Relaxed structures: AgTlO2

Films of AgTlO2 were cut with (10-10) or (11-20) faces. Each has the bulk's composition, and bare surfaces. The in-plane lattice was held at the bulk's, and all atoms relaxed.

The (10-10) surface of AgTlO2 (R-3m), 9.9 Å film, relaxed in r2SCAN:
40
Lattice="3.427 0 0 0 19.1991 0 0 0 21.8987" pbc="T T F"
Tl 1.714 6.38 6.4
O 1.714 13.689 6.557
O 1.714 17.632 6.819
Ag 1.714 15.704 6.959
O 0 5.239 7.543
Tl 0 12.775 7.554
O 0 1.237 7.797
Ag 0 3.233 7.899
Tl 1.714 19.166 8.299
O 1.714 7.536 8.491
O 1.714 11.623 8.515
Ag 1.714 9.57 8.733
Ag 0 16.002 9.417
Tl 0 6.407 9.466
O 0 13.948 9.497
O 0 18.027 9.48
O 1.714 1.125 10.477
Ag 1.714 3.178 10.456
O 1.714 5.246 10.473
Tl 1.714 12.809 10.543
O 0 7.554 11.425
Ag 0 9.621 11.442
O 0 11.674 11.422
Tl 0 19.189 11.356
Tl 1.714 6.392 12.432
O 1.714 13.972 12.419
O 1.714 18.051 12.402
Ag 1.714 15.997 12.482
Ag 0 3.23 13.166
O 0 1.176 13.383
O 0 5.263 13.407
Tl 0 12.832 13.6
Ag 1.714 9.566 14
O 1.714 11.563 14.102
Tl 1.714 0.024 14.344
O 1.714 7.56 14.356
Ag 0 16.295 14.94
O 0 14.366 15.08
O 0 18.309 15.341
Tl 0 6.419 15.499

The (10-10) surface of AgTlO2 (R-3m), 9.9 Å film, relaxed in PBEsol:
40
Lattice="3.4251 0 0 0 19.0601 0 0 0 21.8987" pbc="T T F"
Tl 1.713 6.325 6.413
O 1.713 13.553 6.657
O 1.713 17.462 6.706
Ag 1.713 15.561 6.991
O 0 5.181 7.552
O 0 1.218 7.654
Tl 0 12.669 7.689
Ag 0 3.189 7.884
Tl 1.713 19.01 8.176
O 1.713 7.492 8.5
O 1.713 11.522 8.661
Ag 1.713 9.49 8.841
Ag 0 15.87 9.412
O 0 17.881 9.355
Tl 0 6.357 9.47
O 0 13.845 9.617
O 1.713 1.123 10.335
Ag 1.713 3.155 10.4
O 1.713 5.199 10.473
Tl 1.713 12.718 10.672
Tl 0 19.049 11.226
O 0 7.508 11.426
Ag 0 9.552 11.499
O 0 11.584 11.564
O 1.713 17.922 12.281
Tl 1.713 6.349 12.429
O 1.713 13.886 12.543
Ag 1.713 15.897 12.487
Ag 0 3.217 13.057
O 0 1.185 13.238
O 0 5.215 13.399
Tl 0 12.756 13.723
Ag 1.713 9.518 14.014
Tl 1.713 0.038 14.21
O 1.713 11.489 14.244
O 1.713 7.526 14.347
Ag 0 16.206 14.907
O 0 14.305 15.192
O 0 18.214 15.242
Tl 0 6.382 15.485

The (11-20) surface of AgTlO2 (R-3m), 12.0 Å film, relaxed in r2SCAN:
28
Lattice="6.6986 0.0127 0 -1.764 5.6676 0 0 0 23.2753" pbc="T T F"
O 5.274 0.865 6.508
O -0.34 4.815 6.508
Tl -0.882 2.834 6.588
Ag 3.349 0.006 6.856
Tl 0 0 8.136
O 0.532 2.167 8.263
O 4.402 3.514 8.263
Ag 2.467 2.84 8.398
Ag 3.349 0.006 9.923
O 5.326 0.629 9.913
Tl -0.882 2.834 9.944
O -0.391 5.051 9.913
Tl 0 0 11.638
O 0.496 2.218 11.638
Ag 2.467 2.84 11.638
O 4.438 3.463 11.638
Tl -0.882 2.834 13.332
Ag 3.349 0.006 13.352
O 5.326 0.629 13.363
O -0.391 5.051 13.363
Ag 2.467 2.84 14.877
O 0.532 2.167 15.013
O 4.402 3.514 15.013
Tl 0 0 15.139
Ag 3.349 0.006 16.419
Tl -0.882 2.834 16.687
O 5.274 0.865 16.768
O -0.34 4.815 16.768

The (11-20) surface of AgTlO2 (R-3m), 12.0 Å film, relaxed in PBEsol:
28
Lattice="6.654 0 0 -1.763 5.6644 0 0 0 23.2753" pbc="T T F"
O 5.226 0.84 6.506
O -0.335 4.824 6.506
Tl -0.882 2.832 6.609
Ag 3.327 0 6.901
Tl 0 0 8.135
O 0.532 2.172 8.269
O 4.359 3.492 8.269
Ag 2.445 2.832 8.414
Ag 3.327 0 9.91
O 5.283 0.612 9.911
Tl -0.882 2.832 9.948
O -0.392 5.052 9.911
Tl 0 0 11.638
O 0.499 2.218 11.638
Ag 2.445 2.832 11.638
O 4.392 3.447 11.638
Tl -0.882 2.832 13.327
Ag 3.327 0 13.365
O 5.283 0.612 13.364
O -0.392 5.052 13.364
Ag 2.445 2.832 14.861
O 0.532 2.172 15.007
O 4.359 3.492 15.007
Tl 0 0 15.14
Ag 3.327 0 16.375
Tl -0.882 2.832 16.666
O 5.226 0.84 16.769
O -0.335 4.824 16.769
